Relaxed structures from a DFT study of Ir (Fm-3m); in shear on (110) along [1-10]

They can include metastable forms, forms that only their symmetry keeps from distorting, and reference structures, such as a clean host or a free molecule. Many lattices were held, and may come from another functional.

The crystal (Ir), relaxed in r2SCAN with its shear strain held at 1.4% and its other strains free:
{"group": "Fmmm", "cell": {"a": 3.817, "b": 3.844, "c": 3.87}, "sites": [["Ir", "4a", 0, 0, 0]]}

The crystal (Ir), relaxed in r2SCAN with its shear strain held at 3.5% and its other strains free:
{"group": "C2/m", "cell": {"a": 3.777, "b": 3.846, "c": 2.717, "beta": 133.97}, "sites": [["Ir", "2a", 0, 0, 0]]}

The crystal (Ir), relaxed in r2SCAN with its shear strain held at 7% and its other strains free:
{"group": "C2/m", "cell": {"a": 3.711, "b": 3.853, "c": 2.716, "beta": 132.89}, "sites": [["Ir", "2a", 0, 0, 0]]}

The crystal (Ir), relaxed in r2SCAN with its shear strain held at 10.5% and its other strains free:
{"group": "C2/m", "cell": {"a": 3.647, "b": 3.863, "c": 2.715, "beta": 131.76}, "sites": [["Ir", "2a", 0, 0, 0]]}

The crystal (Ir), relaxed in r2SCAN with its shear strain held at 14% and its other strains free:
{"group": "C2/m", "cell": {"a": 3.585, "b": 3.878, "c": 2.713, "beta": 130.58}, "sites": [["Ir", "2a", 0, 0, 0]]}

The crystal (Ir), relaxed in r2SCAN with its shear strain held at 17.5% and its other strains free:
{"group": "C2/m", "cell": {"a": 3.524, "b": 3.896, "c": 2.711, "beta": 129.36}, "sites": [["Ir", "2a", 0, 0, 0]]}

The crystal (Ir), relaxed in r2SCAN with its shear strain held at 21% and its other strains free:
{"group": "C2/m", "cell": {"a": 3.465, "b": 3.919, "c": 2.709, "beta": 128.1}, "sites": [["Ir", "2a", 0, 0, 0]]}

The crystal (Ir), relaxed in r2SCAN with its shear strain held at 24.5% and its other strains free:
{"group": "C2/m", "cell": {"a": 3.41, "b": 3.94, "c": 2.71, "beta": 126.83}, "sites": [["Ir", "2a", 0, 0, 0]]}

The crystal (Ir), relaxed in r2SCAN with its shear strain held at 31.5% and its other strains free:
{"group": "C2/m", "cell": {"a": 3.275, "b": 4.035, "c": 2.707, "beta": 124.41}, "sites": [["Ir", "2a", 0, 0, 0]]}

The crystal (Ir), relaxed in r2SCAN with its shear strain held at 29.75% and its other strains free:
{"group": "C2/m", "cell": {"a": 3.322, "b": 3.986, "c": 2.712, "beta": 124.95}, "sites": [["Ir", "2a", 0, 0, 0]]}

The crystal (Ir), relaxed in r2SCAN with its shear strain held at 28% and its other strains free:
{"group": "C2/m", "cell": {"a": 3.352, "b": 3.968, "c": 2.711, "beta": 125.58}, "sites": [["Ir", "2a", 0, 0, 0]]}

The crystal (Ir), relaxed in PBEsol with its shear strain held at 1.4% and its other strains free:
{"group": "Fmmm", "cell": {"a": 3.803, "b": 3.83, "c": 3.857}, "sites": [["Ir", "4a", 0, 0, 0]]}

The crystal (Ir), relaxed in PBEsol with its shear strain held at 3.5% and its other strains free:
{"group": "C2/m", "cell": {"a": 3.763, "b": 3.832, "c": 2.708, "beta": 133.97}, "sites": [["Ir", "2a", 0, 0, 0]]}

The crystal (Ir), relaxed in PBEsol with its shear strain held at 7% and its other strains free:
{"group": "C2/m", "cell": {"a": 3.698, "b": 3.839, "c": 2.707, "beta": 132.89}, "sites": [["Ir", "2a", 0, 0, 0]]}

The crystal (Ir), relaxed in PBEsol with its shear strain held at 10.5% and its other strains free:
{"group": "C2/m", "cell": {"a": 3.634, "b": 3.849, "c": 2.705, "beta": 131.77}, "sites": [["Ir", "2a", 0, 0, 0]]}

The crystal (Ir), relaxed in PBEsol with its shear strain held at 14% and its other strains free:
{"group": "C2/m", "cell": {"a": 3.572, "b": 3.864, "c": 2.703, "beta": 130.59}, "sites": [["Ir", "2a", 0, 0, 0]]}

The crystal (Ir), relaxed in PBEsol with its shear strain held at 17.5% and its other strains free:
{"group": "C2/m", "cell": {"a": 3.512, "b": 3.883, "c": 2.701, "beta": 129.36}, "sites": [["Ir", "2a", 0, 0, 0]]}

The crystal (Ir), relaxed in PBEsol with its shear strain held at 21% and its other strains free:
{"group": "C2/m", "cell": {"a": 3.455, "b": 3.901, "c": 2.702, "beta": 128.13}, "sites": [["Ir", "2a", 0, 0, 0]]}

The crystal (Ir), relaxed in PBEsol with its shear strain held at 24.5% and its other strains free:
{"group": "C2/m", "cell": {"a": 3.399, "b": 3.921, "c": 2.703, "beta": 126.86}, "sites": [["Ir", "2a", 0, 0, 0]]}

The crystal (Ir), relaxed in PBEsol with its shear strain held at 28% and its other strains free:
{"group": "C2/m", "cell": {"a": 3.34, "b": 3.952, "c": 2.703, "beta": 125.61}, "sites": [["Ir", "2a", 0, 0, 0]]}

The crystal (Ir), relaxed in PBEsol with its shear strain held at 31.5% and its other strains free:
{"group": "C2/m", "cell": {"a": 3.263, "b": 4.019, "c": 2.699, "beta": 124.45}, "sites": [["Ir", "2a", 0, 0, 0]]}

The crystal (Ir), relaxed in PBEsol with its shear strain held at 29.75% and its other strains free:
{"group": "C2/m", "cell": {"a": 3.309, "b": 3.973, "c": 2.703, "beta": 124.99}, "sites": [["Ir", "2a", 0, 0, 0]]}

The crystal (Ir), relaxed in PBEsol with its shear strain held at 26.34% and its other strains free:
{"group": "C2/m", "cell": {"a": 3.368, "b": 3.937, "c": 2.703, "beta": 126.21}, "sites": [["Ir", "2a", 0, 0, 0]]}

The crystal (Ir), relaxed in RPBE with its shear strain held at 1.4% and its other strains free:
{"group": "Fmmm", "cell": {"a": 3.858, "b": 3.886, "c": 3.913}, "sites": [["Ir", "4a", 0, 0, 0]]}

The crystal (Ir), relaxed in RPBE with its shear strain held at 3.5% and its other strains free:
{"group": "C2/m", "cell": {"a": 3.818, "b": 3.888, "c": 2.747, "beta": 133.97}, "sites": [["Ir", "2a", 0, 0, 0]]}

The crystal (Ir), relaxed in RPBE with its shear strain held at 7% and its other strains free:
{"group": "C2/m", "cell": {"a": 3.752, "b": 3.895, "c": 2.746, "beta": 132.89}, "sites": [["Ir", "2a", 0, 0, 0]]}

The crystal (Ir), relaxed in RPBE with its shear strain held at 10.5% and its other strains free:
{"group": "C2/m", "cell": {"a": 3.688, "b": 3.906, "c": 2.745, "beta": 131.76}, "sites": [["Ir", "2a", 0, 0, 0]]}

The crystal (Ir), relaxed in RPBE with its shear strain held at 14% and its other strains free:
{"group": "C2/m", "cell": {"a": 3.625, "b": 3.921, "c": 2.743, "beta": 130.58}, "sites": [["Ir", "2a", 0, 0, 0]]}

The crystal (Ir), relaxed in RPBE with its shear strain held at 17.5% and its other strains free:
{"group": "C2/m", "cell": {"a": 3.564, "b": 3.94, "c": 2.741, "beta": 129.36}, "sites": [["Ir", "2a", 0, 0, 0]]}

The crystal (Ir), relaxed in RPBE with its shear strain held at 21% and its other strains free:
{"group": "C2/m", "cell": {"a": 3.506, "b": 3.961, "c": 2.74, "beta": 128.11}, "sites": [["Ir", "2a", 0, 0, 0]]}

The crystal (Ir), relaxed in RPBE with its shear strain held at 28% and its other strains free:
{"group": "C2/m", "cell": {"a": 3.392, "b": 4.013, "c": 2.744, "beta": 125.6}, "sites": [["Ir", "2a", 0, 0, 0]]}

The crystal (Ir), relaxed in RPBE with its shear strain held at 31.5% and its other strains free:
{"group": "C2/m", "cell": {"a": 3.317, "b": 4.076, "c": 2.74, "beta": 124.41}, "sites": [["Ir", "2a", 0, 0, 0]]}

The crystal (Ir), relaxed in RPBE with its shear strain held at 24.5% and its other strains free:
{"group": "C2/m", "cell": {"a": 3.45, "b": 3.982, "c": 2.743, "beta": 126.86}, "sites": [["Ir", "2a", 0, 0, 0]]}
